Relaxed structures from a DFT study of Ru(CH3CH) adsorbed on Ru(10-15)

They can include metastable forms and reference structures, such as a clean host or a free molecule. Learned potentials proposed many of the starting structures, and made any amorphous part.

A slab (C2H4Ru81), relaxed in rev-vdW-DF2 with the first 40 atoms held:
87
Lattice="12.5651 0 0 -1.1695 10.7792 0 0 0 25" pbc="T T F"
Ru 6.883 0.747 6
Ru 6.591 3.442 6
Ru 6.299 6.136 6
Ru 6.006 8.831 6
Ru 0.308 0.034 6.134
Ru 0.016 2.728 6.134
Ru -0.276 5.423 6.134
Ru -0.569 8.118 6.134
Ru 4.544 1.856 6.803
Ru 4.252 4.551 6.803
Ru 3.96 7.246 6.803
Ru 3.667 9.941 6.803
Ru 10.535 1.143 6.937
Ru 10.242 3.838 6.937
Ru 9.95 6.533 6.937
Ru 9.657 9.227 6.937
Ru 2.498 0.271 7.607
Ru 2.205 2.966 7.607
Ru 1.913 5.661 7.607
Ru 1.621 8.355 7.607
Ru 8.196 2.252 7.741
Ru 7.903 4.947 7.741
Ru 7.611 7.642 7.741
Ru 7.318 10.337 7.741
Ru 0.159 1.381 8.411
Ru -0.134 4.075 8.411
Ru -0.426 6.77 8.411
Ru -0.718 9.465 8.411
Ru 6.149 0.667 8.544
Ru 5.857 3.362 8.544
Ru 5.564 6.057 8.544
Ru 5.272 8.752 8.544
Ru 10.385 2.49 9.214
Ru 10.092 5.185 9.214
Ru 9.8 7.88 9.214
Ru 9.508 10.574 9.214
Ru 3.81 1.777 9.348
Ru 3.518 4.471 9.348
Ru 3.225 7.166 9.348
Ru 2.933 9.861 9.348
Ru 8.338 0.907 10.004
Ru 8.056 3.6 10.008
Ru 7.754 6.294 10.001
Ru 7.459 8.99 9.998
Ru 1.764 0.191 10.122
Ru 1.477 2.889 10.112
Ru 1.186 5.578 10.113
Ru 0.886 8.275 10.124
Ru 5.996 2.022 10.797
Ru 5.705 4.703 10.798
Ru 5.419 7.416 10.808
Ru 5.13 10.091 10.802
Ru 11.974 1.298 10.934
Ru 11.671 3.993 10.942
Ru 11.388 6.69 10.936
Ru 11.101 9.385 10.939
Ru 3.627 3.118 11.644
Ru 3.041 8.511 11.641
Ru 3.926 0.423 11.652
Ru 9.626 2.396 11.739
Ru 9.331 5.114 11.736
Ru 3.342 5.82 11.652
Ru 9.066 7.723 11.759
Ru 8.761 10.569 11.758
Ru 1.599 1.558 12.327
Ru 1.279 4.229 12.323
Ru 1.015 6.898 12.329
Ru 0.698 9.619 12.334
Ru 7.532 0.848 12.468
Ru 7.262 3.514 12.472
Ru 6.951 6.176 12.47
Ru 6.651 8.9 12.607
Ru 11.902 2.642 13.09
Ru 11.605 5.361 13.091
Ru 11.271 8.058 13.111
Ru 10.984 10.72 13.111
Ru 5.304 1.947 13.228
Ru 5.015 4.632 13.229
Ru 4.699 7.302 13.244
Ru 4.391 10.045 13.244
Ru 8.986 9.147 13.759
C 7.182 8.899 14.673
H 7.128 7.889 15.127
H 8.111 0.209 15.29
C 6.692 9.97 15.627
H 5.585 9.932 15.734
H 7.105 9.826 16.642

A slab (C2H4Ru81), relaxed in rev-vdW-DF2 with the first 40 atoms held:
87
Lattice="12.5651 0 0 -1.1695 10.7792 0 0 0 25" pbc="T T F"
Ru 6.883 0.747 6
Ru 6.591 3.442 6
Ru 6.299 6.136 6
Ru 6.006 8.831 6
Ru 0.308 0.034 6.134
Ru 0.016 2.728 6.134
Ru -0.276 5.423 6.134
Ru -0.569 8.118 6.134
Ru 4.544 1.856 6.803
Ru 4.252 4.551 6.803
Ru 3.96 7.246 6.803
Ru 3.667 9.941 6.803
Ru 10.535 1.143 6.937
Ru 10.242 3.838 6.937
Ru 9.95 6.533 6.937
Ru 9.657 9.227 6.937
Ru 2.498 0.271 7.607
Ru 2.205 2.966 7.607
Ru 1.913 5.661 7.607
Ru 1.621 8.355 7.607
Ru 8.196 2.252 7.741
Ru 7.903 4.947 7.741
Ru 7.611 7.642 7.741
Ru 7.318 10.337 7.741
Ru 0.159 1.381 8.411
Ru -0.134 4.075 8.411
Ru -0.426 6.77 8.411
Ru -0.718 9.465 8.411
Ru 6.149 0.667 8.544
Ru 5.857 3.362 8.544
Ru 5.564 6.057 8.544
Ru 5.272 8.752 8.544
Ru 10.385 2.49 9.214
Ru 10.092 5.185 9.214
Ru 9.8 7.88 9.214
Ru 9.508 10.574 9.214
Ru 3.81 1.777 9.348
Ru 3.518 4.471 9.348
Ru 3.225 7.166 9.348
Ru 2.933 9.861 9.348
Ru 8.335 0.903 10.021
Ru 8.048 3.608 10.011
Ru 7.764 6.295 10.009
Ru 7.463 8.982 10.008
Ru 1.764 0.19 10.128
Ru 1.469 2.887 10.123
Ru 1.185 5.582 10.117
Ru 0.895 8.275 10.117
Ru 6.003 2.015 10.794
Ru 5.705 4.716 10.8
Ru 5.413 7.402 10.803
Ru 5.132 10.1 10.794
Ru 11.993 1.289 10.927
Ru 11.686 4.004 10.949
Ru 11.377 6.687 10.945
Ru 11.089 9.376 10.919
Ru 3.92 0.429 11.646
Ru 3.34 5.818 11.643
Ru 3.047 8.508 11.645
Ru 9.619 2.476 11.735
Ru 3.628 3.123 11.65
Ru 9.333 5.099 11.735
Ru 9.046 7.803 11.731
Ru 8.77 10.421 11.736
Ru 1.612 1.53 12.324
Ru 1.308 4.259 12.328
Ru 0.981 6.925 12.327
Ru 0.707 9.612 12.331
Ru 7.248 3.522 12.482
Ru 6.962 6.21 12.475
Ru 6.663 8.897 12.484
Ru 7.509 0.816 12.554
Ru 12.131 0.025 13.148
Ru 11.822 2.631 13.126
Ru 11.618 5.362 13.095
Ru 11.321 8.056 13.089
Ru 5.307 1.946 13.237
Ru 5.016 4.64 13.234
Ru 4.724 7.325 13.235
Ru 4.432 10.023 13.234
Ru 9.852 1.08 13.765
C 11.605 1.182 14.831
H 12.131 2.259 14.916
C 11.794 0.625 16.23
H 10.185 10.4 16.311
H 0.299 0.55 16.488
H 11.314 1.271 16.985

A slab (C2H4Ru81), relaxed in rev-vdW-DF2 with the first 40 atoms held:
87
Lattice="12.5651 0 0 -1.1695 10.7792 0 0 0 25" pbc="T T F"
Ru 6.883 0.747 6
Ru 6.591 3.442 6
Ru 6.299 6.136 6
Ru 6.006 8.831 6
Ru 0.308 0.034 6.134
Ru 0.016 2.728 6.134
Ru -0.276 5.423 6.134
Ru -0.569 8.118 6.134
Ru 4.544 1.856 6.803
Ru 4.252 4.551 6.803
Ru 3.96 7.246 6.803
Ru 3.667 9.941 6.803
Ru 10.535 1.143 6.937
Ru 10.242 3.838 6.937
Ru 9.95 6.533 6.937
Ru 9.657 9.227 6.937
Ru 2.498 0.271 7.607
Ru 2.205 2.966 7.607
Ru 1.913 5.661 7.607
Ru 1.621 8.355 7.607
Ru 8.196 2.252 7.741
Ru 7.903 4.947 7.741
Ru 7.611 7.642 7.741
Ru 7.318 10.337 7.741
Ru 0.159 1.381 8.411
Ru -0.134 4.075 8.411
Ru -0.426 6.77 8.411
Ru -0.718 9.465 8.411
Ru 6.149 0.667 8.544
Ru 5.857 3.362 8.544
Ru 5.564 6.057 8.544
Ru 5.272 8.752 8.544
Ru 10.385 2.49 9.214
Ru 10.092 5.185 9.214
Ru 9.8 7.88 9.214
Ru 9.508 10.574 9.214
Ru 3.81 1.777 9.348
Ru 3.518 4.471 9.348
Ru 3.225 7.166 9.348
Ru 2.933 9.861 9.348
Ru 8.341 0.898 10.007
Ru 8.043 3.599 10.018
Ru 7.756 6.303 10.011
Ru 7.473 8.991 10.01
Ru 1.772 0.191 10.114
Ru 1.471 2.886 10.127
Ru 1.176 5.581 10.124
Ru 0.893 8.277 10.115
Ru 6.008 2.016 10.792
Ru 5.711 4.71 10.794
Ru 5.413 7.41 10.8
Ru 5.121 10.097 10.802
Ru 11.97 1.295 10.919
Ru 11.697 3.982 10.935
Ru 11.086 9.379 10.945
Ru 11.395 6.696 10.953
Ru 3.926 0.424 11.645
Ru 3.629 3.124 11.647
Ru 3.336 5.817 11.65
Ru 3.05 8.514 11.644
Ru 9.652 2.341 11.733
Ru 9.326 5.173 11.74
Ru 9.039 7.793 11.738
Ru 8.756 10.501 11.734
Ru 1.588 1.526 12.331
Ru 1.31 4.219 12.328
Ru 1.021 6.955 12.326
Ru 0.694 9.622 12.324
Ru 7.541 0.813 12.483
Ru 7.218 3.513 12.548
Ru 6.958 6.216 12.48
Ru 6.671 8.905 12.474
Ru 11.542 5.332 13.113
Ru 11.328 8.064 13.091
Ru 11.035 10.743 13.091
Ru 5.312 1.939 13.233
Ru 11.851 2.713 13.161
Ru 5.015 4.641 13.236
Ru 4.725 7.335 13.234
Ru 4.435 10.021 13.235
Ru 9.561 3.751 13.762
C 11.2 3.579 14.971
H -0.534 5.683 15.093
H 11.047 2.7 15.638
C 11.846 4.742 15.701
H 0.279 4.482 16.091
H 11.213 5.09 16.535

A slab (C2H4Ru81), relaxed in rev-vdW-DF2 with the first 40 atoms held:
87
Lattice="12.5651 0 0 -1.1695 10.7792 0 0 0 25" pbc="T T F"
Ru 6.883 0.747 6
Ru 6.591 3.442 6
Ru 6.299 6.136 6
Ru 6.006 8.831 6
Ru 0.308 0.034 6.134
Ru 0.016 2.728 6.134
Ru -0.276 5.423 6.134
Ru -0.569 8.118 6.134
Ru 4.544 1.856 6.803
Ru 4.252 4.551 6.803
Ru 3.96 7.246 6.803
Ru 3.667 9.941 6.803
Ru 10.535 1.143 6.937
Ru 10.242 3.838 6.937
Ru 9.95 6.533 6.937
Ru 9.657 9.227 6.937
Ru 2.498 0.271 7.607
Ru 2.205 2.966 7.607
Ru 1.913 5.661 7.607
Ru 1.621 8.355 7.607
Ru 8.196 2.252 7.741
Ru 7.903 4.947 7.741
Ru 7.611 7.642 7.741
Ru 7.318 10.337 7.741
Ru 0.159 1.381 8.411
Ru -0.134 4.075 8.411
Ru -0.426 6.77 8.411
Ru -0.718 9.465 8.411
Ru 6.149 0.667 8.544
Ru 5.857 3.362 8.544
Ru 5.564 6.057 8.544
Ru 5.272 8.752 8.544
Ru 10.385 2.49 9.214
Ru 10.092 5.185 9.214
Ru 9.8 7.88 9.214
Ru 9.508 10.574 9.214
Ru 3.81 1.777 9.348
Ru 3.518 4.471 9.348
Ru 3.225 7.166 9.348
Ru 2.933 9.861 9.348
Ru 8.341 0.897 10.008
Ru 8.043 3.598 10.021
Ru 7.756 6.303 10.011
Ru 7.472 8.99 10.009
Ru 1.772 0.191 10.117
Ru 1.471 2.885 10.128
Ru 1.176 5.582 10.123
Ru 0.893 8.277 10.117
Ru 6.009 2.016 10.794
Ru 5.711 4.71 10.794
Ru 5.412 7.411 10.8
Ru 5.12 10.096 10.803
Ru 11.966 1.291 10.919
Ru 11.701 3.983 10.927
Ru 11.393 6.699 10.949
Ru 11.085 9.382 10.945
Ru 3.924 0.423 11.645
Ru 3.628 3.123 11.646
Ru 3.047 8.513 11.643
Ru 9.647 2.336 11.736
Ru 9.327 5.17 11.735
Ru 3.336 5.818 11.65
Ru 9.041 7.794 11.735
Ru 8.753 10.498 11.731
Ru 1.585 1.528 12.331
Ru 1.319 4.226 12.324
Ru 1.016 6.954 12.328
Ru 0.688 9.62 12.327
Ru 7.54 0.813 12.484
Ru 6.956 6.216 12.481
Ru 6.67 8.904 12.475
Ru 7.217 3.511 12.554
Ru 11.839 2.72 13.147
Ru 11.53 5.325 13.126
Ru 11.325 8.056 13.095
Ru 11.029 10.75 13.089
Ru 5.309 1.938 13.234
Ru 5.014 4.641 13.237
Ru 4.724 7.335 13.234
Ru 4.432 10.02 13.235
Ru 9.56 3.774 13.764
C 11.311 3.874 14.831
H 11.839 4.948 14.918
C 11.495 3.312 16.23
H 11.051 2.308 16.306
H -0.002 3.231 16.491
H 11.015 3.958 16.984
